Relaxed crystal structures

K4Ta3NbO12 (R-3m), relaxed in r2SCAN:
{"group": "R-3m", "cell": {"a": 5.645, "c": 27.655}, "sites": [["K", "6c", 0, 0, 0.1252], ["K", "6c", 0, 0, 0.3752], ["Ta", "3a", 0, 0, 0], ["Ta", "6c", 0, 0, 0.2501], ["Nb", "3b", 0, 0, 0.5], ["O", "18h", 0.1665, 0.8335, 0.2084], ["O", "18h", 0.1666, 0.8334, 0.9584]]}

Li6TaNbTe8 (P-4m2), relaxed in r2SCAN:
{"group": "P-4m2", "cell": {"a": 9.387, "c": 6.637}, "sites": [["Li", "1a", 0, 0, 0], ["Li", "1b", 0.5, 0.5, 0], ["Li", "4i", 0.2501, 0.2501, 0.5], ["Ta", "1c", 0.5, 0.5, 0.5], ["Nb", "1d", 0, 0, 0.5], ["Te", "4j", 0.2285, 0, 0.2715], ["Te", "4k", 0.2719, 0.5, 0.2719]]}
